Relaxed structures from a DFT study of H2O adsorbed on Mo(110) precovered with 10.7 F per nm²

They can include metastable forms and reference structures, such as a clean host or a free molecule. Learned potentials proposed many of the starting structures, and made any amorphous part.

A slab (F12H2Mo64O), relaxed in rev-vdW-DF2 with the first 32 atoms held:
79
Lattice="10.9074 0 0 -3.6358 10.2836 0 0 0 22.5" pbc="T T F"
Mo 0 0 6
Mo 2.727 0 6
Mo 5.454 0 6
Mo 8.181 0 6
Mo -0.909 2.571 6
Mo 1.818 2.571 6
Mo 4.545 2.571 6
Mo 7.272 2.571 6
Mo -1.818 5.142 6
Mo 0.909 5.142 6
Mo 3.636 5.142 6
Mo 6.363 5.142 6
Mo -2.727 7.713 6
Mo 0 7.713 6
Mo 2.727 7.713 6
Mo 5.454 7.713 6
Mo 0.909 1.285 8.226
Mo 3.636 1.285 8.226
Mo 6.363 1.285 8.226
Mo 9.089 1.285 8.226
Mo 0 3.856 8.226
Mo 2.727 3.856 8.226
Mo 5.454 3.856 8.226
Mo 8.181 3.856 8.226
Mo -0.909 6.427 8.226
Mo 1.818 6.427 8.226
Mo 4.545 6.427 8.226
Mo 7.272 6.427 8.226
Mo -1.818 8.998 8.226
Mo 0.909 8.998 8.226
Mo 3.636 8.998 8.226
Mo 6.363 8.998 8.226
Mo -0.912 2.577 10.4
Mo 1.826 2.579 10.44
Mo 4.563 2.561 10.415
Mo -2.714 7.703 10.419
Mo 2.752 7.697 10.435
Mo 0.012 0.001 10.476
Mo 8.182 0.006 10.493
Mo 7.267 2.565 10.468
Mo -1.812 5.147 10.492
Mo 0.902 5.138 10.504
Mo 3.649 5.142 10.486
Mo 6.364 5.137 10.497
Mo 0.023 7.7 10.48
Mo 5.479 7.701 10.492
Mo -0.895 10.27 10.482
Mo 1.824 10.275 10.472
Mo 0.797 1.316 12.564
Mo 3.63 1.273 12.597
Mo 9.079 1.291 12.634
Mo 2.856 3.671 12.61
Mo 8.343 3.73 12.58
Mo -1.781 8.949 12.611
Mo 3.645 8.994 12.614
Mo 6.366 1.348 12.692
Mo 0.083 3.808 12.676
Mo 5.379 3.812 12.697
Mo 4.495 6.333 12.704
Mo -0.992 6.397 12.664
Mo 1.864 6.479 12.704
Mo 7.319 6.497 12.719
Mo 1.127 8.843 12.666
Mo 6.582 8.858 12.653
F 2.114 0.454 13.997
F 4.802 0.3 14.065
F 10.29 0.344 14.099
F 7.622 0.41 14.109
F 5.894 5.502 14.109
F 0.369 5.624 14.076
F 4.944 8.188 14.078
F -0.441 8.312 14.123
F 1.522 3.415 14.238
F 3.121 6.158 14.329
F 5.942 2.666 14.387
F 8.58 6.349 14.411
O 8.231 3.821 14.805
H 7.368 3.451 15.104
H 8.309 4.759 15.1

A slab (F12H2Mo64O), relaxed in rev-vdW-DF2 with the first 32 atoms held:
79
Lattice="10.9074 0 0 -3.6358 10.2836 0 0 0 22.5" pbc="T T F"
Mo 0 0 6
Mo 2.727 0 6
Mo 5.454 0 6
Mo 8.181 0 6
Mo -0.909 2.571 6
Mo 1.818 2.571 6
Mo 4.545 2.571 6
Mo 7.272 2.571 6
Mo -1.818 5.142 6
Mo 0.909 5.142 6
Mo 3.636 5.142 6
Mo 6.363 5.142 6
Mo -2.727 7.713 6
Mo 0 7.713 6
Mo 2.727 7.713 6
Mo 5.454 7.713 6
Mo 0.909 1.285 8.226
Mo 3.636 1.285 8.226
Mo 6.363 1.285 8.226
Mo 9.089 1.285 8.226
Mo 0 3.856 8.226
Mo 2.727 3.856 8.226
Mo 5.454 3.856 8.226
Mo 8.181 3.856 8.226
Mo -0.909 6.427 8.226
Mo 1.818 6.427 8.226
Mo 4.545 6.427 8.226
Mo 7.272 6.427 8.226
Mo -1.818 8.998 8.226
Mo 0.909 8.998 8.226
Mo 3.636 8.998 8.226
Mo 6.363 8.998 8.226
Mo -0.003 0.006 10.4
Mo 2.736 0.007 10.44
Mo -1.805 5.131 10.419
Mo 3.66 5.125 10.435
Mo 1.837 10.274 10.415
Mo -0.902 2.576 10.492
Mo 1.811 2.567 10.504
Mo 4.558 2.571 10.486
Mo 7.273 2.566 10.497
Mo 0.932 5.129 10.481
Mo 6.388 5.13 10.492
Mo -2.715 7.713 10.476
Mo 0.015 7.699 10.482
Mo 2.733 7.704 10.471
Mo 5.455 7.718 10.493
Mo 4.54 10.277 10.469
Mo 3.765 1.1 12.61
Mo 9.251 1.16 12.579
Mo -0.871 6.378 12.611
Mo 4.556 6.422 12.614
Mo -1.929 9.027 12.562
Mo 0.905 8.986 12.597
Mo 6.353 9.004 12.634
Mo 0.992 1.236 12.677
Mo 6.289 1.24 12.697
Mo -0.082 3.827 12.664
Mo 5.404 3.762 12.704
Mo 2.773 3.908 12.704
Mo 8.228 3.926 12.719
Mo 2.037 6.272 12.666
Mo 7.491 6.287 12.654
Mo 3.639 9.061 12.692
F -0.612 8.166 13.996
F 6.802 2.932 14.109
F 1.278 3.055 14.076
F 5.854 5.617 14.078
F 0.468 5.74 14.123
F 2.076 8.012 14.065
F 4.896 8.123 14.108
F 7.563 8.056 14.1
F 2.432 0.845 14.239
F 4.03 3.588 14.33
F 6.852 0.096 14.388
F 9.489 3.777 14.411
O 9.143 1.247 14.804
H 8.28 0.877 15.104
H 9.221 2.185 15.1

A slab (F12H2Mo64O), relaxed in rev-vdW-DF2 with the first 32 atoms held:
79
Lattice="10.9074 0 0 -3.6358 10.2836 0 0 0 22.5" pbc="T T F"
Mo 0 0 6
Mo 2.727 0 6
Mo 5.454 0 6
Mo 8.181 0 6
Mo -0.909 2.571 6
Mo 1.818 2.571 6
Mo 4.545 2.571 6
Mo 7.272 2.571 6
Mo -1.818 5.142 6
Mo 0.909 5.142 6
Mo 3.636 5.142 6
Mo 6.363 5.142 6
Mo -2.727 7.713 6
Mo 0 7.713 6
Mo 2.727 7.713 6
Mo 5.454 7.713 6
Mo 0.909 1.285 8.226
Mo 3.636 1.285 8.226
Mo 6.363 1.285 8.226
Mo 9.089 1.285 8.226
Mo 0 3.856 8.226
Mo 2.727 3.856 8.226
Mo 5.454 3.856 8.226
Mo 8.181 3.856 8.226
Mo -0.909 6.427 8.226
Mo 1.818 6.427 8.226
Mo 4.545 6.427 8.226
Mo 7.272 6.427 8.226
Mo -1.818 8.998 8.226
Mo 0.909 8.998 8.226
Mo 3.636 8.998 8.226
Mo 6.363 8.998 8.226
Mo -0.886 2.563 10.425
Mo 1.838 2.558 10.449
Mo 4.562 2.556 10.417
Mo 0.921 5.126 10.446
Mo -2.705 7.708 10.434
Mo 7.263 2.576 10.472
Mo 3.659 5.128 10.488
Mo 6.372 5.136 10.487
Mo -1.819 5.155 10.469
Mo 0.006 7.707 10.48
Mo 2.74 7.695 10.472
Mo 5.464 7.706 10.483
Mo -3.629 10.279 10.459
Mo -0.887 10.272 10.479
Mo 1.834 10.273 10.496
Mo 4.549 10.282 10.493
Mo 0.925 1.252 12.641
Mo 3.606 1.287 12.615
Mo 9.072 1.292 12.617
Mo 2.885 3.741 12.639
Mo 8.373 3.714 12.633
Mo -0.027 3.906 12.584
Mo 1.788 6.406 12.624
Mo 4.659 6.399 12.648
Mo 1.026 8.891 12.649
Mo -1.838 9.026 12.611
Mo 6.398 1.337 12.681
Mo 5.406 3.76 12.699
Mo -0.781 6.296 12.695
Mo 7.334 6.521 12.683
Mo 3.678 8.921 12.67
Mo 6.542 8.862 12.655
F 4.824 0.327 14.052
F 7.619 0.371 14.104
F 2.19 0.451 14.123
F 10.303 0.48 14.113
F 1.171 3.074 14.092
F 2.963 5.445 14.099
F 5.884 5.43 14.106
F -0.555 8.214 14.072
F 2.213 8.063 14.186
F 4.964 8.144 14.162
F 8.639 6.294 14.325
F 5.949 2.646 14.403
O 8.2 3.793 14.844
H 7.324 3.431 15.119
H 8.286 4.725 15.144

A slab (F12H2Mo64O), relaxed in rev-vdW-DF2 with the first 32 atoms held:
79
Lattice="10.9074 0 0 -3.6358 10.2836 0 0 0 22.5" pbc="T T F"
Mo 0 0 6
Mo 2.727 0 6
Mo 5.454 0 6
Mo 8.181 0 6
Mo -0.909 2.571 6
Mo 1.818 2.571 6
Mo 4.545 2.571 6
Mo 7.272 2.571 6
Mo -1.818 5.142 6
Mo 0.909 5.142 6
Mo 3.636 5.142 6
Mo 6.363 5.142 6
Mo -2.727 7.713 6
Mo 0 7.713 6
Mo 2.727 7.713 6
Mo 5.454 7.713 6
Mo 0.909 1.285 8.226
Mo 3.636 1.285 8.226
Mo 6.363 1.285 8.226
Mo 9.089 1.285 8.226
Mo 0 3.856 8.226
Mo 2.727 3.856 8.226
Mo 5.454 3.856 8.226
Mo 8.181 3.856 8.226
Mo -0.909 6.427 8.226
Mo 1.818 6.427 8.226
Mo 4.545 6.427 8.226
Mo 7.272 6.427 8.226
Mo -1.818 8.998 8.226
Mo 0.909 8.998 8.226
Mo 3.636 8.998 8.226
Mo 6.363 8.998 8.226
Mo 0.918 5.139 10.408
Mo 6.352 5.14 10.414
Mo 5.473 7.719 10.443
Mo -0.891 10.262 10.437
Mo 4.551 10.263 10.422
Mo 0.005 0.001 10.461
Mo 5.44 0.005 10.472
Mo 1.823 2.549 10.466
Mo -0.896 2.555 10.484
Mo 4.547 2.578 10.51
Mo 7.255 2.567 10.455
Mo -1.803 5.127 10.479
Mo 3.651 5.14 10.519
Mo -2.719 7.703 10.478
Mo 0.028 7.69 10.506
Mo 2.744 7.712 10.499
Mo 2.69 3.9 12.543
Mo 6.547 1.246 12.621
Mo 9.057 1.246 12.605
Mo 0.067 3.793 12.636
Mo 8.098 3.95 12.561
Mo 4.731 6.383 12.603
Mo 7.333 6.434 12.609
Mo -1.849 8.984 12.613
Mo 3.576 9.038 12.629
Mo 6.385 8.995 12.644
Mo 1.093 1.158 12.684
Mo 3.558 1.192 12.691
Mo -0.674 6.24 12.676
Mo 1.791 6.35 12.748
Mo 0.999 9.071 12.72
Mo 5.598 3.901 12.795
F 3.804 2.853 14.016
F 9.29 2.968 14.002
F -0.614 8.037 14.047
F 10.236 0.378 14.112
F 8.632 5.652 14.112
F 7.601 8.082 14.104
F 4.837 8.192 14.097
F 2.152 7.993 14.158
F 4.262 0.132 14.332
F 6.254 2.454 14.293
F 0.916 2.668 14.252
F 4.97 5.219 14.454
O 2.44 5.151 14.609
H 3.397 5.151 14.915
H 1.852 4.714 15.256

A slab (F12H2Mo64O), relaxed in rev-vdW-DF2 with the first 32 atoms held:
79
Lattice="10.9074 0 0 -3.6358 10.2836 0 0 0 22.5" pbc="T T F"
Mo 0 0 6
Mo 2.727 0 6
Mo 5.454 0 6
Mo 8.181 0 6
Mo -0.909 2.571 6
Mo 1.818 2.571 6
Mo 4.545 2.571 6
Mo 7.272 2.571 6
Mo -1.818 5.142 6
Mo 0.909 5.142 6
Mo 3.636 5.142 6
Mo 6.363 5.142 6
Mo -2.727 7.713 6
Mo 0 7.713 6
Mo 2.727 7.713 6
Mo 5.454 7.713 6
Mo 0.909 1.285 8.226
Mo 3.636 1.285 8.226
Mo 6.363 1.285 8.226
Mo 9.089 1.285 8.226
Mo 0 3.856 8.226
Mo 2.727 3.856 8.226
Mo 5.454 3.856 8.226
Mo 8.181 3.856 8.226
Mo -0.909 6.427 8.226
Mo 1.818 6.427 8.226
Mo 4.545 6.427 8.226
Mo 7.272 6.427 8.226
Mo -1.818 8.998 8.226
Mo 0.909 8.998 8.226
Mo 3.636 8.998 8.226
Mo 6.363 8.998 8.226
Mo 4.546 2.574 10.408
Mo 9.99 2.567 10.419
Mo -1.802 5.15 10.444
Mo -2.721 7.695 10.417
Mo 2.744 7.688 10.433
Mo 7.255 10.279 10.45
Mo 8.191 -0.001 10.5
Mo 1.834 2.554 10.488
Mo 7.286 2.576 10.514
Mo 0.917 5.13 10.476
Mo 3.667 5.117 10.514
Mo 6.379 5.141 10.512
Mo 0.004 7.714 10.463
Mo 5.439 7.72 10.474
Mo -0.898 10.271 10.493
Mo 1.821 10.265 10.463
Mo 6.287 1.291 12.485
Mo 0.832 1.375 12.578
Mo 8.357 3.8 12.608
Mo 0.057 3.867 12.599
Mo -0.892 6.418 12.644
Mo 1.787 6.41 12.616
Mo 7.223 6.468 12.631
Mo -1.867 8.968 12.614
Mo 6.541 8.966 12.617
Mo 3.72 1.238 12.671
Mo 2.987 3.676 12.683
Mo 4.617 6.523 12.706
Mo 1.098 8.873 12.676
Mo 3.569 8.917 12.689
Mo 9.22 1.319 12.789
Mo 5.447 3.756 12.814
F 7.364 0.331 14.021
F 2.025 0.388 14.012
F 1.335 3.048 14.095
F 0.331 5.512 14.103
F 3.026 5.469 14.057
F 8.47 5.615 14.108
F -0.708 8.066 14.109
F 4.545 0.032 14.234
F 5.804 5.529 14.157
F 4.268 7.86 14.334
F 6.2 10.156 14.292
F 8.617 2.63 14.427
O 6.049 3.048 14.909
H 7.009 2.802 14.996
H 5.885 3.767 15.551

A slab (F12Mo64), relaxed in rev-vdW-DF2 with the first 32 atoms held:
76
Lattice="10.9074 0 0 -3.6358 10.2836 0 0 0 22.5" pbc="T T F"
Mo 0 0 6
Mo 2.727 0 6
Mo 5.454 0 6
Mo 8.181 0 6
Mo -0.909 2.571 6
Mo 1.818 2.571 6
Mo 4.545 2.571 6
Mo 7.272 2.571 6
Mo -1.818 5.142 6
Mo 0.909 5.142 6
Mo 3.636 5.142 6
Mo 6.363 5.142 6
Mo -2.727 7.713 6
Mo 0 7.713 6
Mo 2.727 7.713 6
Mo 5.454 7.713 6
Mo 0.909 1.285 8.226
Mo 3.636 1.285 8.226
Mo 6.363 1.285 8.226
Mo 9.089 1.285 8.226
Mo 0 3.856 8.226
Mo 2.727 3.856 8.226
Mo 5.454 3.856 8.226
Mo 8.181 3.856 8.226
Mo -0.909 6.427 8.226
Mo 1.818 6.427 8.226
Mo 4.545 6.427 8.226
Mo 7.272 6.427 8.226
Mo -1.818 8.998 8.226
Mo 0.909 8.998 8.226
Mo 3.636 8.998 8.226
Mo 6.363 8.998 8.226
Mo 2.737 0.011 10.444
Mo -1.808 5.128 10.415
Mo 3.659 5.131 10.429
Mo -3.628 10.28 10.406
Mo 1.842 10.271 10.418
Mo 8.181 0 10.486
Mo -0.898 2.561 10.484
Mo 1.822 2.564 10.499
Mo 4.559 2.575 10.484
Mo 7.274 2.571 10.495
Mo 0.929 5.133 10.469
Mo 6.382 5.149 10.491
Mo -2.713 7.709 10.491
Mo 0.013 7.696 10.481
Mo 2.731 7.703 10.47
Mo 5.457 7.715 10.497
Mo 3.793 1.093 12.624
Mo 9.318 1.189 12.595
Mo -0.036 3.873 12.625
Mo -0.877 6.341 12.631
Mo 4.544 6.429 12.626
Mo -1.899 8.994 12.575
Mo 0.896 8.981 12.603
Mo 1.019 1.206 12.69
Mo 6.299 1.25 12.706
Mo 5.411 3.783 12.694
Mo 2.781 3.902 12.685
Mo 8.208 3.858 12.661
Mo 2.026 6.278 12.663
Mo 7.489 6.268 12.662
Mo 3.668 9.06 12.694
Mo 6.347 9.05 12.664
F 1.271 3.037 14.044
F -0.597 8.133 14.014
F 6.764 2.931 14.093
F 9.395 2.898 14.131
F 5.858 5.624 14.081
F 2.081 8.032 14.07
F 4.916 8.093 14.099
F 7.589 8.109 14.1
F 2.453 0.853 14.248
F 0.411 5.65 14.155
F 7.036 0.153 14.309
F 4.03 3.562 14.308
